Relaxed structures from a DFT study of the reaction SiH3CH3(g) → SiH2CH3* + H* (dissociative adsorption) at the two atoms of one dimer (bare Si and bare Si) on clean Si0.75Ge0.25(001)-2×1

They can include metastable forms and reference structures, such as a clean host or a free molecule. Learned potentials proposed many of the starting structures, and made any amorphous part.

A slab (CGe27H38Si86), relaxed in r2SCAN+rVV10 with the first 64 atoms held:
152
Lattice="15.5313 0 0 0 15.5313 0 0 0 27.5" pbc="T T F"
H 1.941 0.808 6.032
H 5.824 0.808 6.032
H 9.707 0.808 6.032
H 13.59 0.77 6
H 1.941 3.074 6.032
H 5.824 3.074 6.032
H 9.707 3.074 6.032
H 13.59 3.112 6
H 1.941 4.691 6.032
H 5.824 4.691 6.032
H 9.707 4.653 6
H 13.59 4.653 6
H 1.941 6.957 6.032
H 5.824 6.957 6.032
H 9.707 6.995 6
H 13.59 6.995 6
H 1.941 8.536 6
H 5.824 8.574 6.032
H 9.707 8.574 6.032
H 13.59 8.574 6.032
H 5.824 10.84 6.032
H 9.707 10.84 6.032
H 13.59 10.84 6.032
H 1.941 10.878 6
H 1.941 12.457 6.032
H 5.824 12.457 6.032
H 9.707 12.457 6.032
H 13.59 12.457 6.032
H 1.941 14.723 6.032
H 5.824 14.723 6.032
H 9.707 14.723 6.032
H 13.59 14.723 6.032
Si 1.941 1.941 7
Si 5.824 1.941 7
Si 9.707 1.941 7
Ge 13.59 1.941 7
Si 1.941 5.824 7
Si 5.824 5.824 7
Ge 9.707 5.824 7
Ge 13.59 5.824 7
Ge 1.941 9.707 7
Si 5.824 9.707 7
Si 9.707 9.707 7
Si 13.59 9.707 7
Si 1.941 13.59 7
Si 5.824 13.59 7
Si 9.707 13.59 7
Si 13.59 13.59 7
Si 0 1.941 8.373
Ge 3.883 1.941 8.373
Si 7.766 1.941 8.373
Si 11.649 1.941 8.373
Ge 0 5.824 8.373
Si 3.883 5.824 8.373
Si 7.766 5.824 8.373
Si 11.649 5.824 8.373
Si 0 9.707 8.373
Si 3.883 9.707 8.373
Si 7.766 9.707 8.373
Si 11.649 9.707 8.373
Ge 0 13.59 8.373
Ge 3.883 13.59 8.373
Si 7.766 13.59 8.373
Si 11.649 13.59 8.373
Si 7.753 -0.001 9.729
Si 15.513 0.026 9.75
Si 3.883 3.907 9.742
Si 7.683 3.887 9.706
Si 11.678 3.882 9.711
Si 15.476 3.855 9.747
Si 0.022 7.792 9.739
Si 3.935 7.77 9.72
Si 3.878 11.626 9.736
Si 7.731 11.647 9.711
Si 11.649 11.648 9.712
Si 15.5 11.623 9.738
Ge 11.703 0 9.767
Ge 7.754 7.764 9.767
Ge 11.697 7.765 9.757
Ge 3.947 15.527 9.81
Si 1.932 0.008 11.038
Si 9.696 -0.001 11.035
Si 1.907 3.877 11.01
Ge 9.67 3.884 11.002
Si 1.986 7.775 11.004
Si 1.917 11.649 11.015
Si 9.684 11.644 10.986
Si 9.738 7.762 11.082
Si 13.643 0.008 11.221
Si 13.56 3.847 11.174
Si 5.788 3.889 11.154
Si 5.815 7.771 11.183
Ge 13.665 7.788 11.238
Ge 13.566 11.647 11.199
Ge 5.805 11.671 11.193
Si 5.899 15.509 11.219
Si 1.938 1.945 12.343
Si 1.937 5.825 12.32
Si 1.943 9.71 12.342
Si 9.724 9.729 12.346
Si 1.945 13.597 12.341
Si 9.688 13.574 12.314
Si 9.695 1.925 12.356
Si 9.729 5.824 12.385
Si 13.543 1.941 12.6
Ge 5.805 1.95 12.601
Ge 5.806 5.829 12.606
Si 5.849 13.61 12.645
Si 13.635 13.611 12.611
Ge 13.605 5.772 12.66
Ge 5.839 9.684 12.659
Si 13.6 9.726 12.68
Si 11.506 1.858 13.841
Si 3.747 1.84 13.874
Ge 0.062 2.034 13.9
Si 0.16 5.706 13.896
Si 3.742 5.934 13.867
Si 11.524 5.898 13.903
Si 3.749 9.563 13.891
Si 11.548 9.602 13.893
Si 0.124 9.823 13.891
Si 7.927 9.835 13.904
Si 0.118 13.469 13.876
Si 7.9 13.475 13.874
Si 3.786 13.728 13.852
Ge 11.566 13.69 13.877
Ge 7.862 2.066 13.958
Ge 7.879 5.732 13.959
Si 2.905 3.886 14.591
Si 1 7.77 14.612
Si 8.803 7.803 14.631
Si 10.641 11.626 14.635
Si 0.99 15.498 14.634
Si 8.779 15.519 14.602
Ge 2.911 11.656 14.671
Si 10.765 3.87 14.83
Si 10.999 0.043 15.316
Si 3.216 7.746 15.322
Si 11.025 7.762 15.312
Si 8.416 11.666 15.346
Si 0.708 3.898 15.351
Si 0.609 11.652 15.353
Ge 3.286 0.004 15.454
Ge 8.392 3.891 15.611
H 13.511 2.741 16.284
H 11.341 3.821 16.461
H 13.648 5.821 16.468
Si 12.736 3.64 17.16
C 13.424 5.336 17.42
H 14.353 5.264 17.989
H 12.718 5.961 17.968
H 12.31 2.959 18.403

A slab (CGe27H38Si86), relaxed in r2SCAN+rVV10 with the first 64 atoms held:
152
Lattice="15.5313 0 0 0 15.5313 0 0 0 27.5" pbc="T T F"
H 1.941 0.808 6.032
H 5.824 0.808 6.032
H 9.707 0.808 6.032
H 13.59 0.77 6
H 1.941 3.074 6.032
H 5.824 3.074 6.032
H 9.707 3.074 6.032
H 13.59 3.112 6
H 1.941 4.691 6.032
H 5.824 4.691 6.032
H 9.707 4.653 6
H 13.59 4.653 6
H 1.941 6.957 6.032
H 5.824 6.957 6.032
H 9.707 6.995 6
H 13.59 6.995 6
H 1.941 8.536 6
H 5.824 8.574 6.032
H 9.707 8.574 6.032
H 13.59 8.574 6.032
H 5.824 10.84 6.032
H 9.707 10.84 6.032
H 13.59 10.84 6.032
H 1.941 10.878 6
H 1.941 12.457 6.032
H 5.824 12.457 6.032
H 9.707 12.457 6.032
H 13.59 12.457 6.032
H 1.941 14.723 6.032
H 5.824 14.723 6.032
H 9.707 14.723 6.032
H 13.59 14.723 6.032
Si 1.941 1.941 7
Si 5.824 1.941 7
Si 9.707 1.941 7
Ge 13.59 1.941 7
Si 1.941 5.824 7
Si 5.824 5.824 7
Ge 9.707 5.824 7
Ge 13.59 5.824 7
Ge 1.941 9.707 7
Si 5.824 9.707 7
Si 9.707 9.707 7
Si 13.59 9.707 7
Si 1.941 13.59 7
Si 5.824 13.59 7
Si 9.707 13.59 7
Si 13.59 13.59 7
Si 0 1.941 8.373
Ge 3.883 1.941 8.373
Si 7.766 1.941 8.373
Si 11.649 1.941 8.373
Ge 0 5.824 8.373
Si 3.883 5.824 8.373
Si 7.766 5.824 8.373
Si 11.649 5.824 8.373
Si 0 9.707 8.373
Si 3.883 9.707 8.373
Si 7.766 9.707 8.373
Si 11.649 9.707 8.373
Ge 0 13.59 8.373
Ge 3.883 13.59 8.373
Si 7.766 13.59 8.373
Si 11.649 13.59 8.373
Si 7.752 0 9.731
Si 15.516 0.025 9.749
Si 3.882 3.906 9.744
Si 7.681 3.887 9.707
Si 11.678 3.883 9.711
Si 15.477 3.855 9.746
Si 0.023 7.793 9.738
Si 3.935 7.769 9.722
Si 3.879 11.626 9.736
Si 7.731 11.647 9.71
Si 11.65 11.648 9.711
Si 15.502 11.623 9.737
Ge 11.703 0 9.767
Ge 7.749 7.764 9.766
Ge 11.695 7.765 9.756
Ge 3.949 15.528 9.811
Si 1.933 0.008 11.04
Si 9.696 0 11.036
Si 1.906 3.877 11.012
Ge 9.669 3.884 11.002
Si 1.986 7.773 11.005
Si 1.919 11.649 11.015
Si 9.685 11.645 10.982
Si 9.734 7.764 11.079
Si 13.646 0.004 11.217
Si 13.561 3.848 11.17
Si 5.788 3.889 11.157
Si 5.814 7.765 11.188
Ge 13.666 7.79 11.235
Ge 13.568 11.647 11.198
Ge 5.805 11.67 11.192
Si 5.9 15.514 11.225
Si 1.935 1.945 12.346
Si 1.931 5.825 12.323
Si 1.945 9.709 12.342
Si 9.723 9.731 12.342
Si 1.947 13.596 12.342
Si 9.688 13.573 12.312
Si 9.695 1.927 12.358
Si 9.723 5.828 12.379
Si 13.55 1.937 12.59
Ge 5.804 1.956 12.613
Ge 5.802 5.822 12.618
Si 5.85 13.611 12.644
Si 13.638 13.609 12.61
Ge 13.607 5.774 12.653
Ge 5.838 9.682 12.657
Si 13.603 9.728 12.677
Si 11.518 1.851 13.829
Si 3.739 1.847 13.884
Ge 0.057 2.036 13.904
Si 0.152 5.709 13.9
Si 3.731 5.925 13.875
Si 11.524 5.901 13.883
Si 3.751 9.559 13.892
Si 11.548 9.608 13.887
Si 0.127 9.825 13.891
Si 7.927 9.835 13.901
Si 0.121 13.471 13.876
Si 7.9 13.475 13.871
Si 3.789 13.729 13.852
Ge 11.566 13.687 13.874
Ge 7.869 2.07 13.971
Ge 7.884 5.726 13.97
Si 2.874 3.884 14.611
Si 0.999 7.771 14.613
Si 8.805 7.803 14.627
Si 10.634 11.628 14.635
Si 0.989 15.502 14.636
Si 8.784 15.518 14.6
Ge 2.921 11.655 14.671
Si 10.792 3.869 14.814
Si 11.003 0.042 15.308
Si 3.215 7.744 15.325
Si 11.031 7.765 15.296
Si 8.407 11.665 15.347
Si 0.667 3.903 15.37
Si 0.619 11.654 15.351
Ge 3.285 0.003 15.456
Ge 8.429 3.888 15.626
H 11.643 3.613 16.307
H 13.3 5.363 16.621
Si 12.425 4.445 17.378
H 10.594 5.993 17.902
H 13.197 3.359 18.023
C 11.165 5.252 18.462
H 10.479 4.513 18.878
H 11.668 5.763 19.286

A slab (CGe27H38Si86), relaxed in r2SCAN+rVV10 with the first 64 atoms held:
152
Lattice="15.5313 0 0 0 15.5313 0 0 0 27.5" pbc="T T F"
H 1.941 0.808 6.032
H 5.824 0.808 6.032
H 9.707 0.808 6.032
H 13.59 0.77 6
H 1.941 3.074 6.032
H 5.824 3.074 6.032
H 9.707 3.074 6.032
H 13.59 3.112 6
H 1.941 4.691 6.032
H 5.824 4.691 6.032
H 9.707 4.653 6
H 13.59 4.653 6
H 1.941 6.957 6.032
H 5.824 6.957 6.032
H 9.707 6.995 6
H 13.59 6.995 6
H 1.941 8.536 6
H 5.824 8.574 6.032
H 9.707 8.574 6.032
H 13.59 8.574 6.032
H 5.824 10.84 6.032
H 9.707 10.84 6.032
H 13.59 10.84 6.032
H 1.941 10.878 6
H 1.941 12.457 6.032
H 5.824 12.457 6.032
H 9.707 12.457 6.032
H 13.59 12.457 6.032
H 1.941 14.723 6.032
H 5.824 14.723 6.032
H 9.707 14.723 6.032
H 13.59 14.723 6.032
Si 1.941 1.941 7
Si 5.824 1.941 7
Si 9.707 1.941 7
Ge 13.59 1.941 7
Si 1.941 5.824 7
Si 5.824 5.824 7
Ge 9.707 5.824 7
Ge 13.59 5.824 7
Ge 1.941 9.707 7
Si 5.824 9.707 7
Si 9.707 9.707 7
Si 13.59 9.707 7
Si 1.941 13.59 7
Si 5.824 13.59 7
Si 9.707 13.59 7
Si 13.59 13.59 7
Si 0 1.941 8.373
Ge 3.883 1.941 8.373
Si 7.766 1.941 8.373
Si 11.649 1.941 8.373
Ge 0 5.824 8.373
Si 3.883 5.824 8.373
Si 7.766 5.824 8.373
Si 11.649 5.824 8.373
Si 0 9.707 8.373
Si 3.883 9.707 8.373
Si 7.766 9.707 8.373
Si 11.649 9.707 8.373
Ge 0 13.59 8.373
Ge 3.883 13.59 8.373
Si 7.766 13.59 8.373
Si 11.649 13.59 8.373
Si 7.753 0.001 9.732
Si 15.515 0.026 9.748
Si 3.881 3.907 9.745
Si 7.682 3.888 9.71
Si 11.678 3.882 9.711
Si 15.476 3.856 9.748
Si 0.025 7.793 9.736
Si 3.936 7.769 9.72
Si 3.879 11.626 9.737
Si 7.733 11.646 9.711
Si 11.649 11.648 9.71
Si 15.5 11.624 9.736
Ge 11.704 0 9.765
Ge 7.753 7.761 9.769
Ge 11.7 7.764 9.752
Ge 3.947 15.528 9.81
Si 1.932 0.01 11.037
Si 1.905 3.878 11.014
Ge 9.671 3.879 11.005
Si 1.987 7.774 11.003
Si 1.917 11.649 11.013
Si 9.687 11.637 10.985
Si 9.699 15.526 11.035
Si 9.744 7.754 11.077
Si 13.644 0.008 11.217
Si 5.787 3.893 11.16
Si 13.558 3.852 11.172
Si 5.812 7.768 11.187
Ge 13.668 7.792 11.23
Ge 13.565 11.648 11.196
Ge 5.806 11.67 11.193
Si 5.898 15.51 11.224
Si 1.931 1.944 12.346
Si 1.928 5.828 12.324
Si 1.94 9.71 12.339
Si 9.729 9.722 12.337
Si 1.941 13.598 12.338
Si 9.685 13.568 12.312
Si 9.694 1.921 12.364
Si 9.723 5.815 12.389
Si 13.545 1.941 12.593
Ge 5.789 1.955 12.608
Ge 5.797 5.828 12.621
Si 5.846 13.609 12.647
Si 13.632 13.613 12.605
Ge 13.597 5.78 12.65
Ge 5.838 9.682 12.659
Si 13.59 9.727 12.672
Si 3.731 1.849 13.885
Si 11.527 1.861 13.86
Ge 0.054 2.039 13.904
Si 0.145 5.713 13.896
Si 3.726 5.931 13.879
Si 11.539 5.938 13.923
Si 3.746 9.568 13.888
Si 11.542 9.585 13.89
Si 0.115 9.828 13.883
Si 7.945 9.82 13.872
Si 0.114 13.476 13.871
Si 7.897 13.468 13.873
Si 3.781 13.732 13.85
Ge 11.562 13.69 13.869
Ge 7.852 2.055 13.961
Ge 7.893 5.752 13.952
Si 2.868 3.889 14.61
Si 0.981 7.777 14.611
Si 10.648 11.616 14.617
Si 0.984 15.505 14.637
Si 8.775 15.511 14.61
Si 10.691 3.901 14.652
Ge 2.905 11.66 14.666
Si 8.749 7.819 14.809
Si 10.995 0.035 15.321
Si 3.198 7.755 15.319
Si 8.424 11.645 15.324
Si 0.603 11.656 15.345
Si 0.664 3.908 15.365
Si 11.072 7.782 15.39
Ge 3.28 0.004 15.458
Ge 8.428 3.886 15.579
H 7.922 8.067 16.339
H 6.078 5.744 16.945
H 5.393 7.223 17.64
H 8.99 6.314 17.65
C 6.188 6.482 17.741
Si 7.862 7.265 17.676
H 6.063 5.968 18.697
H 8.085 8.35 18.657
